Relaxed structures: P-3m1 PdTe2(0001) on P4mm PbTiO3(100)

6 cells of PdTe2(0001) on 5 of PbTiO3(100), with [11-20] along [010]; the film is strained by −1.9% and −4.0% in the plane and +4.0% along its normal. The learned potential PET-MAD placed the film on the substrate, for up to three pairs of terminations. DFT then relaxed up to 6 Å on each side of the interface, with the rest of the substrate held and the rest of the film rigid, and the same atoms of each slab alone.

The interface (75 O, 25 Pb, 18 Pd, 36 Te and 25 Ti atoms), relaxed in r2SCAN+rVV10:
179
Lattice="3.8953 0 0 0 20.6647 0 0 0 48" pbc="T T F"
O 1.945 2.581 6.971
Pb 0.01 3.959 6.983
O 1.945 6.714 6.971
Pb 0.01 8.092 6.983
O 1.945 10.847 6.971
Pb 0.01 12.225 6.983
O 1.945 14.98 6.971
Pb 0.01 16.358 6.983
O 1.945 19.113 6.971
Pb 0.01 20.491 6.983
O 1.941 0.439 8.832
Ti 1.952 2.214 8.819
O 1.941 4.572 8.832
Ti 1.952 6.347 8.819
O 1.941 8.704 8.832
Ti 1.952 10.479 8.819
O 1.941 12.838 8.832
Ti 1.952 14.613 8.819
O 1.941 16.97 8.832
Ti 1.952 18.745 8.819
O 3.893 2.579 8.851
O 3.893 6.712 8.851
O 3.893 10.844 8.851
O 3.893 14.977 8.851
O 3.893 19.11 8.851
O 1.944 2.558 10.823
Pb 0.008 4.118 10.847
O 1.944 6.691 10.823
Pb 0.008 8.251 10.847
O 1.944 10.824 10.823
Pb 0.008 12.384 10.847
O 1.944 14.957 10.823
Pb 0.008 16.517 10.847
O 1.944 19.09 10.823
Pb 0.008 20.65 10.847
O 1.948 0.443 12.757
Ti 1.948 2.231 12.757
O 0 2.542 12.757
O 1.948 4.576 12.757
Ti 1.948 6.364 12.757
O 0 6.676 12.757
O 1.948 8.709 12.757
Ti 1.948 10.496 12.757
O 0 10.808 12.757
O 1.948 12.842 12.757
Ti 1.948 14.629 12.757
O 0 14.941 12.757
O 1.948 16.975 12.757
Ti 1.948 18.762 12.757
O 0 19.074 12.757
Pb 0 0.016 14.705
O 1.948 2.542 14.705
Pb 0 4.149 14.705
O 1.948 6.676 14.705
Pb 0 8.282 14.705
O 1.948 10.808 14.705
Pb 0 12.415 14.705
O 1.948 14.941 14.705
Pb 0 16.548 14.705
O 1.948 19.074 14.705
O 1.948 0.443 16.652
Ti 1.948 2.231 16.652
O 0 2.542 16.652
O 1.948 4.576 16.652
Ti 1.948 6.364 16.652
O 0 6.676 16.652
O 1.948 8.709 16.652
Ti 1.948 10.496 16.652
O 0 10.808 16.652
O 1.948 12.842 16.652
Ti 1.948 14.629 16.652
O 0 14.941 16.652
O 1.948 16.975 16.652
Ti 1.948 18.762 16.652
O 0 19.074 16.652
Pb 0 0.016 18.6
O 1.948 2.542 18.6
Pb 0 4.149 18.6
O 1.948 6.676 18.6
Pb 0 8.282 18.6
O 1.948 10.808 18.6
Pb 0 12.415 18.6
O 1.948 14.941 18.6
Pb 0 16.548 18.6
O 1.948 19.074 18.6
O 1.946 0.452 20.547
Ti 1.946 2.223 20.536
O 3.894 2.532 20.538
O 1.948 4.585 20.541
Ti 1.948 6.341 20.496
O 0.001 6.691 20.536
O 1.947 8.744 20.544
Ti 1.949 10.529 20.535
O 3.893 10.794 20.55
O 1.947 12.818 20.52
Ti 1.948 14.578 20.499
O 0.003 14.933 20.518
Ti 1.947 18.795 20.524
O 1.949 17.019 20.555
O 0 19.085 20.561
O 1.951 6.721 22.448
O 1.957 14.905 22.445
O 1.944 2.492 22.534
Pb 0.005 8.381 22.463
O 1.94 10.737 22.547
Pb 0.003 16.614 22.496
O 1.944 19.074 22.532
Pb 0.001 0.075 22.693
Pb 3.892 4.228 22.702
Pb 3.894 12.447 22.772
O 1.95 4.669 24.318
Ti 1.949 6.456 24.253
Ti 1.946 14.696 24.261
O 1.956 16.941 24.308
Ti 1.955 18.702 24.342
Ti 1.944 2.249 24.363
O 0.007 6.647 24.385
Ti 1.954 10.414 24.39
O 1.948 12.922 24.397
O 0.014 14.949 24.382
O 1.939 0.488 24.464
O 3.888 2.552 24.517
O 1.947 8.663 24.47
O 3.884 10.749 24.506
O 3.889 19.01 24.514
Te 3.769 0.467 27.435
Te 1.819 3.782 27.392
Te 3.753 7.391 27.401
Te 1.82 10.815 27.44
Te 1.821 17.752 27.439
Te 3.728 14.251 27.453
Pd 1.809 6.167 28.797
Pd 3.766 2.717 28.888
Pd 3.762 9.637 28.854
Pd 1.796 13.08 28.896
Pd 3.763 16.548 28.851
Pd 1.82 19.986 28.898
Te 3.758 5.023 30.234
Te 1.815 8.437 30.23
Te 1.818 1.581 30.307
Te 3.746 11.905 30.315
Te 1.814 15.363 30.266
Te 3.768 18.805 30.296
Te 3.757 0.395 32.75
Te 1.81 3.839 32.75
Te 3.757 7.283 32.75
Te 1.81 10.727 32.75
Te 3.757 14.171 32.75
Te 1.81 17.615 32.75
Pd 3.758 2.677 34.191
Pd 1.811 6.121 34.191
Pd 3.758 9.565 34.191
Pd 1.811 13.009 34.191
Pd 3.758 16.453 34.191
Pd 1.811 19.898 34.191
Te 1.813 1.515 35.633
Te 3.761 4.959 35.633
Te 1.813 8.403 35.633
Te 3.761 11.848 35.633
Te 1.813 15.292 35.633
Te 3.761 18.736 35.633
Te 3.758 0.332 38.15
Te 1.81 3.776 38.15
Te 3.758 7.221 38.15
Te 1.81 10.665 38.15
Te 3.758 14.109 38.15
Te 1.81 17.553 38.15
Pd 3.76 2.61 39.568
Pd 1.812 6.054 39.568
Pd 3.76 9.498 39.568
Pd 1.812 12.942 39.568
Pd 3.76 16.386 39.568
Pd 1.812 19.831 39.568
Te 1.814 1.441 41.014
Te 3.761 4.885 41.014
Te 1.814 8.329 41.014
Te 3.761 11.774 41.014
Te 1.814 15.218 41.014
Te 3.761 18.662 41.014

The strained slab of P-3m1 PdTe2(0001) alone (18 Pd and 36 Te atoms), relaxed in r2SCAN+rVV10:
54
Lattice="3.8953 0 0 0 20.6647 0 0 0 26.88" pbc="T T F"
Te 3.76 0.444 6.62
Te 1.813 3.887 6.618
Te 3.76 7.331 6.617
Te 1.813 10.774 6.618
Te 3.759 14.22 6.615
Te 1.811 17.664 6.617
Pd 3.761 2.72 8.065
Pd 1.813 6.164 8.064
Pd 3.761 9.606 8.063
Pd 1.812 13.053 8.062
Pd 3.76 16.495 8.063
Pd 1.812 19.939 8.063
Te 1.812 1.552 9.478
Te 3.76 4.999 9.478
Te 1.813 8.442 9.479
Te 3.759 11.884 9.476
Te 1.812 15.33 9.478
Te 3.759 18.773 9.478
Te 3.76 0.378 12
Te 1.812 3.822 12
Te 3.76 7.266 12
Te 1.812 10.71 12
Te 3.76 14.154 12
Te 1.812 17.598 12
Pd 3.761 2.66 13.442
Pd 1.813 6.104 13.442
Pd 3.761 9.548 13.442
Pd 1.813 12.992 13.442
Pd 3.761 16.437 13.442
Pd 1.813 19.881 13.442
Te 1.816 1.499 14.884
Te 3.764 4.943 14.884
Te 1.816 8.387 14.884
Te 3.764 11.831 14.884
Te 1.816 15.275 14.884
Te 3.764 18.719 14.884
Te 3.76 0.316 17.401
Te 1.813 3.76 17.401
Te 3.76 7.204 17.401
Te 1.813 10.648 17.401
Te 3.76 14.092 17.401
Te 1.813 17.536 17.401
Pd 3.762 2.593 18.818
Pd 1.815 6.037 18.818
Pd 3.762 9.481 18.818
Pd 1.815 12.925 18.818
Pd 3.762 16.37 18.818
Pd 1.815 19.814 18.818
Te 1.817 1.424 20.265
Te 3.764 4.869 20.265
Te 1.817 8.313 20.265
Te 3.764 11.757 20.265
Te 1.817 15.201 20.265
Te 3.764 18.645 20.265

The interface (75 O, 25 Pb, 18 Pd, 36 Te and 25 Ti atoms), relaxed in r2SCAN+rVV10:
179
Lattice="3.8953 0 0 0 20.6647 0 0 0 48" pbc="T T F"
O 0.003 2.51 6.792
O 0.003 6.643 6.792
O 0.003 10.776 6.792
O 0.003 14.909 6.792
O 0.003 19.042 6.792
O 1.948 0.468 6.902
O 1.948 4.601 6.902
O 1.948 8.734 6.902
O 1.948 12.867 6.902
O 1.948 16.999 6.902
Ti 1.946 2.236 6.981
Ti 1.946 6.369 6.981
Ti 1.946 10.502 6.981
Ti 1.946 14.635 6.981
Ti 1.946 18.768 6.981
Pb 0 0.076 8.645
Pb 0 4.209 8.645
Pb 0 8.342 8.645
Pb 0 12.475 8.645
Pb 0 16.608 8.645
O 1.948 2.512 8.79
O 1.948 6.645 8.79
O 1.948 10.778 8.79
O 1.948 14.911 8.79
O 1.948 19.044 8.79
O 1.946 0.462 10.756
Ti 1.941 2.227 10.776
O 0.001 2.549 10.753
O 1.946 4.594 10.756
Ti 1.941 6.36 10.776
O 0.001 6.682 10.753
O 1.946 8.727 10.756
Ti 1.941 10.492 10.776
O 0.001 10.815 10.753
O 1.946 12.86 10.756
Ti 1.941 14.626 10.776
O 0.001 14.948 10.753
O 1.946 16.993 10.756
Ti 1.941 18.758 10.776
O 0.001 19.081 10.753
Pb 0 0.016 12.69
O 1.948 2.542 12.69
Pb 0 4.149 12.69
O 1.948 6.676 12.69
Pb 0 8.282 12.69
O 1.948 10.808 12.69
Pb 0 12.415 12.69
O 1.948 14.941 12.69
Pb 0 16.548 12.69
O 1.948 19.074 12.69
O 1.948 0.443 14.637
Ti 1.948 2.231 14.637
O 0 2.542 14.637
O 1.948 4.576 14.637
Ti 1.948 6.364 14.637
O 0 6.676 14.637
O 1.948 8.709 14.637
Ti 1.948 10.496 14.637
O 0 10.808 14.637
O 1.948 12.842 14.637
Ti 1.948 14.629 14.637
O 0 14.941 14.637
O 1.948 16.975 14.637
Ti 1.948 18.762 14.637
O 0 19.074 14.637
Pb 0 0.016 16.585
O 1.948 2.542 16.585
Pb 0 4.149 16.585
O 1.948 6.676 16.585
Pb 0 8.282 16.585
O 1.948 10.808 16.585
Pb 0 12.415 16.585
O 1.948 14.941 16.585
Pb 0 16.548 16.585
O 1.948 19.074 16.585
O 1.948 0.443 18.532
Ti 1.948 2.231 18.532
O 0 2.542 18.532
O 1.948 4.576 18.532
Ti 1.948 6.364 18.532
O 0 6.676 18.532
O 1.948 8.709 18.532
Ti 1.948 10.496 18.532
O 0 10.808 18.532
O 1.948 12.842 18.532
Ti 1.948 14.629 18.532
O 0 14.941 18.532
O 1.948 16.975 18.532
Ti 1.948 18.762 18.532
O 0 19.074 18.532
Pb 0.002 4.137 20.437
Pb 0 8.253 20.448
Pb 3.893 12.393 20.437
Pb 0 16.528 20.446
Pb 0.002 20.644 20.442
O 1.947 2.57 20.463
O 1.947 6.679 20.473
O 1.946 10.818 20.463
O 1.949 14.957 20.471
O 1.948 19.069 20.467
O 1.947 0.438 22.421
Ti 1.95 2.22 22.446
O 0 2.575 22.425
O 3.894 6.704 22.448
O 3.892 10.823 22.411
O 1.951 12.833 22.445
O 0.003 14.964 22.444
O 0.001 19.082 22.417
O 1.944 4.568 22.479
Ti 1.948 6.353 22.479
O 1.944 8.691 22.456
Ti 1.943 10.471 22.452
Ti 1.948 14.618 22.47
O 1.95 16.952 22.492
Ti 1.95 18.737 22.474
O 1.947 2.553 24.308
Pb 0.01 3.964 24.302
O 1.948 6.715 24.333
Pb 0.001 8.109 24.321
O 1.941 10.85 24.303
Pb 3.879 12.252 24.261
O 1.953 14.947 24.334
Pb 0.005 16.351 24.328
O 1.948 19.144 24.312
Pb 0.002 20.551 24.253
Te 2.051 3.27 27.639
Te 0.103 6.691 27.612
Te 2.054 10.146 27.565
Te 0.106 13.639 27.602
Te 2.048 17.082 27.634
Te 0.107 20.471 27.704
Pd 0.105 8.99 29.029
Pd 2.053 12.44 29.013
Pd 0.103 2.111 29.092
Pd 2.052 5.551 29.064
Pd 0.102 15.893 29.065
Pd 2.054 19.318 29.128
Te 0.105 11.269 30.417
Te 2.052 0.946 30.514
Te 0.104 4.393 30.479
Te 2.054 7.839 30.452
Te 2.05 14.702 30.454
Te 0.106 18.141 30.523
Te 2.05 3.197 32.955
Te 0.102 6.641 32.955
Te 2.05 10.085 32.955
Te 0.102 13.53 32.955
Te 2.05 16.974 32.955
Te 0.102 20.418 32.955
Pd 0.103 2.035 34.396
Pd 2.051 5.48 34.396
Pd 0.103 8.924 34.396
Pd 2.051 12.368 34.396
Pd 0.103 15.812 34.396
Pd 2.051 19.256 34.396
Te 2.054 0.874 35.838
Te 0.106 4.318 35.838
Te 2.054 7.762 35.838
Te 0.106 11.206 35.838
Te 2.054 14.65 35.838
Te 0.106 18.094 35.838
Te 2.05 3.135 38.355
Te 0.103 6.579 38.355
Te 2.05 10.023 38.355
Te 0.103 13.467 38.355
Te 2.05 16.911 38.355
Te 0.103 20.355 38.355
Pd 0.105 1.968 39.772
Pd 2.052 5.412 39.772
Pd 0.105 8.857 39.772
Pd 2.052 12.301 39.772
Pd 0.105 15.745 39.772
Pd 2.052 19.189 39.772
Te 2.054 0.8 41.219
Te 0.107 4.244 41.219
Te 2.054 7.688 41.219
Te 0.107 11.132 41.219
Te 2.054 14.576 41.219
Te 0.107 18.02 41.219
